Relaxed structures from a DFT study of the reaction SiH4(g) → SiH3* + H* (dissociative adsorption) at the two atoms of one dimer (bare Si and bare Si) on clean Si(001)-2×1, with one As atom in the nearest like top site that isn't bonded to the site

They can include metastable forms and reference structures, such as a clean host or a free molecule. Learned potentials proposed many of the starting structures, and made any amorphous part.

A slab (AsH36Si112, net moment 1 μB), relaxed in r2SCAN+rVV10 with the first 64 atoms held:
149
Lattice="15.3748 0 0 0 15.3748 0 0 0 25" pbc="T T F"
H 1.922 0.789 6
H 5.766 0.789 6
H 9.609 0.789 6
H 13.453 0.789 6
H 1.922 3.055 6
H 5.766 3.055 6
H 9.609 3.055 6
H 13.453 3.055 6
H 1.922 4.633 6
H 5.766 4.633 6
H 9.609 4.633 6
H 13.453 4.633 6
H 1.922 6.899 6
H 5.766 6.899 6
H 9.609 6.899 6
H 13.453 6.899 6
H 1.922 8.476 6
H 5.766 8.476 6
H 9.609 8.476 6
H 13.453 8.476 6
H 1.922 10.742 6
H 5.766 10.742 6
H 9.609 10.742 6
H 13.453 10.742 6
H 1.922 12.32 6
H 5.766 12.32 6
H 9.609 12.32 6
H 13.453 12.32 6
H 1.922 14.586 6
H 5.766 14.586 6
H 9.609 14.586 6
H 13.453 14.586 6
Si 1.922 1.922 6.968
Si 5.766 1.922 6.968
Si 9.609 1.922 6.968
Si 13.453 1.922 6.968
Si 1.922 5.766 6.968
Si 5.766 5.766 6.968
Si 9.609 5.766 6.968
Si 13.453 5.766 6.968
Si 1.922 9.609 6.968
Si 5.766 9.609 6.968
Si 9.609 9.609 6.968
Si 13.453 9.609 6.968
Si 1.922 13.453 6.968
Si 5.766 13.453 6.968
Si 9.609 13.453 6.968
Si 13.453 13.453 6.968
Si 0 1.922 8.327
Si 3.844 1.922 8.327
Si 7.687 1.922 8.327
Si 11.531 1.922 8.327
Si 0 5.766 8.327
Si 3.844 5.766 8.327
Si 7.687 5.766 8.327
Si 11.531 5.766 8.327
Si 0 9.609 8.327
Si 3.844 9.609 8.327
Si 7.687 9.609 8.327
Si 11.531 9.609 8.327
Si 0 13.453 8.327
Si 3.844 13.453 8.327
Si 7.687 13.453 8.327
Si 11.531 13.453 8.327
Si 3.869 0.001 9.692
Si 7.63 0.001 9.686
Si 15.317 -0.001 9.68
Si 3.9 3.843 9.677
Si 7.661 3.842 9.677
Si 11.59 3.845 9.679
Si 15.351 3.845 9.688
Si 3.865 7.686 9.688
Si 7.641 7.685 9.684
Si 11.561 7.688 9.68
Si 15.314 7.688 9.68
Si 3.901 11.533 9.679
Si 7.67 11.533 9.684
Si 11.584 11.53 9.689
Si 15.346 11.53 9.69
Si 11.547 15.373 9.686
Si 1.895 0.001 10.942
Si 1.949 3.842 10.939
Si 9.629 3.842 10.925
Si 1.892 7.687 10.94
Si 9.601 7.687 10.941
Si 1.946 11.533 10.937
Si 9.583 -0.001 10.952
Si 9.627 11.532 10.956
Si 5.783 3.835 11.131
Si 13.47 3.853 11.145
Si 5.754 7.68 11.138
Si 13.435 7.692 11.143
Si 5.789 11.541 11.132
Si 13.429 15.368 11.135
Si 5.75 0.008 11.155
Si 13.467 11.521 11.157
Si 9.586 1.934 12.249
Si 9.651 5.755 12.241
Si 1.927 1.923 12.269
Si 1.92 5.763 12.266
Si 1.916 9.613 12.264
Si 9.666 9.603 12.265
Si 1.922 13.452 12.267
Si 9.606 13.455 12.288
Si 13.47 1.92 12.531
Si 5.765 5.753 12.541
Si 5.748 9.612 12.527
Si 5.783 1.935 12.569
Si 13.439 5.773 12.557
Si 13.426 9.6 12.574
Si 5.768 13.453 12.557
Si 13.451 13.454 12.554
Si 7.835 5.681 13.725
Si 7.791 9.601 13.748
Si 0.111 1.813 13.804
Si 7.84 1.907 13.788
Si 3.744 2.034 13.806
Si 11.428 1.954 13.751
Si 3.738 5.652 13.798
Si 0.101 5.875 13.8
Si 11.4 5.863 13.8
Si 0.098 9.501 13.8
Si 11.395 9.58 13.839
Si 3.732 9.722 13.795
Si 3.737 13.345 13.804
Si 11.428 13.344 13.82
Si 0.107 13.557 13.804
Si 7.788 13.58 13.827
Si 2.857 0.003 14.536
Si 0.986 3.848 14.539
Si 2.854 7.686 14.519
Si 0.989 11.526 14.538
Si 10.499 15.351 14.546
Si 8.743 11.577 14.551
Si 8.745 7.651 14.657
Si 10.72 3.881 14.881
Si 8.284 0.059 15.23
As 8.3 3.836 15.197
Si 10.949 11.487 15.21
Si 3.212 3.846 15.266
Si 0.638 7.688 15.254
Si 11.012 7.7 15.267
Si 3.218 11.531 15.266
Si 0.633 15.372 15.261
H 5.629 7.679 15.896
H 8.005 7.618 16.398
Si 6.598 7.596 17.01
H 6.495 6.32 17.747
H 6.539 8.783 17.888

A slab (AsH36Si112, net moment 1 μB), relaxed in r2SCAN+rVV10 with the first 64 atoms held:
149
Lattice="15.3748 0 0 0 15.3748 0 0 0 25" pbc="T T F"
H 1.922 0.789 6
H 5.766 0.789 6
H 9.609 0.789 6
H 13.453 0.789 6
H 1.922 3.055 6
H 5.766 3.055 6
H 9.609 3.055 6
H 13.453 3.055 6
H 1.922 4.633 6
H 5.766 4.633 6
H 9.609 4.633 6
H 13.453 4.633 6
H 1.922 6.899 6
H 5.766 6.899 6
H 9.609 6.899 6
H 13.453 6.899 6
H 1.922 8.476 6
H 5.766 8.476 6
H 9.609 8.476 6
H 13.453 8.476 6
H 1.922 10.742 6
H 5.766 10.742 6
H 9.609 10.742 6
H 13.453 10.742 6
H 1.922 12.32 6
H 5.766 12.32 6
H 9.609 12.32 6
H 13.453 12.32 6
H 1.922 14.586 6
H 5.766 14.586 6
H 9.609 14.586 6
H 13.453 14.586 6
Si 1.922 1.922 6.968
Si 5.766 1.922 6.968
Si 9.609 1.922 6.968
Si 13.453 1.922 6.968
Si 1.922 5.766 6.968
Si 5.766 5.766 6.968
Si 9.609 5.766 6.968
Si 13.453 5.766 6.968
Si 1.922 9.609 6.968
Si 5.766 9.609 6.968
Si 9.609 9.609 6.968
Si 13.453 9.609 6.968
Si 1.922 13.453 6.968
Si 5.766 13.453 6.968
Si 9.609 13.453 6.968
Si 13.453 13.453 6.968
Si 0 1.922 8.327
Si 3.844 1.922 8.327
Si 7.687 1.922 8.327
Si 11.531 1.922 8.327
Si 0 5.766 8.327
Si 3.844 5.766 8.327
Si 7.687 5.766 8.327
Si 11.531 5.766 8.327
Si 0 9.609 8.327
Si 3.844 9.609 8.327
Si 7.687 9.609 8.327
Si 11.531 9.609 8.327
Si 0 13.453 8.327
Si 3.844 13.453 8.327
Si 7.687 13.453 8.327
Si 11.531 13.453 8.327
Si 3.868 0.001 9.689
Si 7.631 0.001 9.687
Si 15.314 -0.001 9.681
Si 3.907 3.844 9.68
Si 7.663 3.843 9.68
Si 11.591 3.844 9.677
Si 15.36 3.844 9.686
Si 3.867 7.686 9.687
Si 7.627 7.687 9.683
Si 11.546 7.69 9.682
Si 15.314 7.688 9.679
Si 3.906 11.531 9.682
Si 7.669 11.532 9.685
Si 11.589 11.53 9.685
Si 15.355 11.531 9.688
Si 11.546 15.373 9.686
Si 1.894 0 10.938
Si 1.955 3.844 10.943
Si 9.634 3.847 10.927
Si 1.893 7.687 10.938
Si 9.583 7.691 10.943
Si 1.952 11.531 10.941
Si 9.633 11.533 10.946
Si 9.585 0.001 10.955
Si 5.788 3.845 11.141
Si 13.476 3.844 11.134
Si 5.744 7.68 11.148
Si 13.426 7.693 11.133
Si 5.792 11.529 11.141
Si 13.475 11.53 11.146
Si 13.425 15.367 11.138
Si 5.746 0.007 11.152
Si 9.578 5.76 12.243
Si 1.926 1.92 12.268
Si 9.583 1.937 12.253
Si 1.926 5.768 12.269
Si 1.919 9.607 12.266
Si 9.598 9.613 12.267
Si 1.92 13.454 12.266
Si 9.607 13.45 12.281
Si 13.465 1.92 12.537
Si 13.463 5.768 12.533
Si 5.768 9.607 12.549
Si 5.764 13.451 12.549
Si 5.781 1.933 12.563
Si 5.786 5.757 12.561
Si 13.445 9.606 12.555
Si 13.446 13.452 12.558
Si 11.407 5.745 13.736
Si 0.109 1.809 13.803
Si 7.832 1.911 13.788
Si 3.743 2.03 13.804
Si 11.421 1.95 13.76
Si 3.746 5.66 13.803
Si 7.836 5.801 13.785
Si 0.107 5.876 13.801
Si 0.102 9.499 13.802
Si 7.788 9.477 13.811
Si 3.737 9.714 13.8
Si 11.399 9.713 13.785
Si 3.736 13.347 13.801
Si 11.42 13.328 13.822
Si 0.105 13.56 13.803
Si 7.786 13.551 13.809
Si 2.855 0.002 14.537
Si 0.987 3.843 14.532
Si 2.856 7.685 14.54
Si 0.989 11.529 14.533
Si 8.666 11.512 14.543
Si 10.495 15.338 14.544
Si 10.544 7.714 14.667
Si 10.655 3.852 14.909
Si 8.28 0.04 15.204
As 8.248 3.854 15.183
Si 3.207 3.846 15.255
Si 8.246 7.639 15.268
Si 0.626 7.687 15.265
Si 3.212 11.53 15.256
Si 10.893 11.508 15.26
Si 0.629 15.372 15.266
H 11.481 7.793 16.229
H 10.364 6.097 17.57
Si 11.044 7.402 17.661
H 10.187 8.495 18.15
H 12.337 7.312 18.379

A slab (AsH36Si112, net moment 1 μB), relaxed in r2SCAN+rVV10 with the first 64 atoms held:
149
Lattice="15.3748 0 0 0 15.3748 0 0 0 25" pbc="T T F"
H 1.922 0.789 6
H 5.766 0.789 6
H 9.609 0.789 6
H 13.453 0.789 6
H 1.922 3.055 6
H 5.766 3.055 6
H 9.609 3.055 6
H 13.453 3.055 6
H 1.922 4.633 6
H 5.766 4.633 6
H 9.609 4.633 6
H 13.453 4.633 6
H 1.922 6.899 6
H 5.766 6.899 6
H 9.609 6.899 6
H 13.453 6.899 6
H 1.922 8.476 6
H 5.766 8.476 6
H 9.609 8.476 6
H 13.453 8.476 6
H 1.922 10.742 6
H 5.766 10.742 6
H 9.609 10.742 6
H 13.453 10.742 6
H 1.922 12.32 6
H 5.766 12.32 6
H 9.609 12.32 6
H 13.453 12.32 6
H 1.922 14.586 6
H 5.766 14.586 6
H 9.609 14.586 6
H 13.453 14.586 6
Si 1.922 1.922 6.968
Si 5.766 1.922 6.968
Si 9.609 1.922 6.968
Si 13.453 1.922 6.968
Si 1.922 5.766 6.968
Si 5.766 5.766 6.968
Si 9.609 5.766 6.968
Si 13.453 5.766 6.968
Si 1.922 9.609 6.968
Si 5.766 9.609 6.968
Si 9.609 9.609 6.968
Si 13.453 9.609 6.968
Si 1.922 13.453 6.968
Si 5.766 13.453 6.968
Si 9.609 13.453 6.968
Si 13.453 13.453 6.968
Si 0 1.922 8.327
Si 3.844 1.922 8.327
Si 7.687 1.922 8.327
Si 11.531 1.922 8.327
Si 0 5.766 8.327
Si 3.844 5.766 8.327
Si 7.687 5.766 8.327
Si 11.531 5.766 8.327
Si 0 9.609 8.327
Si 3.844 9.609 8.327
Si 7.687 9.609 8.327
Si 11.531 9.609 8.327
Si 0 13.453 8.327
Si 3.844 13.453 8.327
Si 7.687 13.453 8.327
Si 11.531 13.453 8.327
Si 3.867 0.001 9.688
Si 7.629 0.001 9.687
Si 15.318 -0.001 9.683
Si 3.901 3.845 9.683
Si 7.66 3.844 9.681
Si 11.593 3.844 9.675
Si 15.36 3.841 9.682
Si 3.866 7.686 9.687
Si 7.628 7.687 9.685
Si 11.548 7.689 9.683
Si 15.313 7.689 9.677
Si 3.902 11.53 9.685
Si 7.668 11.53 9.688
Si 11.592 11.531 9.684
Si 15.357 11.533 9.685
Si 11.548 15.373 9.686
Si 1.898 0 10.943
Si 1.947 3.842 10.945
Si 9.635 3.844 10.922
Si 1.89 7.689 10.933
Si 9.584 7.689 10.947
Si 1.947 11.531 10.946
Si 9.638 11.529 10.945
Si 9.585 15.371 10.952
Si 5.783 3.846 11.144
Si 13.479 3.841 11.129
Si 5.745 7.681 11.149
Si 13.427 7.694 11.133
Si 5.789 11.528 11.145
Si 13.48 11.534 11.142
Si 13.429 15.368 11.138
Si 5.744 0.006 11.152
Si 9.582 1.935 12.248
Si 9.582 5.756 12.247
Si 1.926 1.919 12.273
Si 1.917 5.768 12.256
Si 1.912 9.608 12.262
Si 9.607 9.609 12.278
Si 9.609 13.446 12.279
Si 1.922 13.454 12.272
Si 13.472 1.921 12.536
Si 13.479 5.764 12.526
Si 13.462 9.612 12.549
Si 5.774 1.933 12.564
Si 5.771 5.761 12.565
Si 5.756 9.604 12.555
Si 5.76 13.451 12.552
Si 13.454 13.453 12.557
Si 11.433 5.734 13.742
Si 0.113 1.813 13.809
Si 7.828 1.909 13.78
Si 11.422 1.948 13.753
Si 3.742 2.033 13.812
Si 3.711 5.678 13.772
Si 7.83 5.787 13.782
Si 0.114 5.891 13.802
Si 0.108 9.487 13.81
Si 7.786 9.501 13.809
Si 3.708 9.698 13.78
Si 11.435 9.735 13.804
Si 3.736 13.344 13.811
Si 11.425 13.334 13.816
Si 0.11 13.557 13.809
Si 7.784 13.558 13.808
Si 2.854 0.002 14.546
Si 0.986 3.855 14.525
Si 10.529 7.724 14.523
Si 0.992 11.519 14.531
Si 10.495 15.34 14.539
Si 8.675 11.531 14.553
Si 2.899 7.686 14.696
Si 10.645 3.847 14.899
Si 8.281 0.044 15.202
As 8.24 3.847 15.184
Si 3.206 3.868 15.239
Si 8.32 7.646 15.206
Si 3.214 11.512 15.248
Si 0.581 7.686 15.318
Si 10.904 11.528 15.273
Si 0.628 15.372 15.27
H 5.577 6.417 16.218
H 5.58 8.909 16.267
H 3.517 7.67 16.387
Si 5.026 7.653 16.801
H 4.977 7.625 18.279
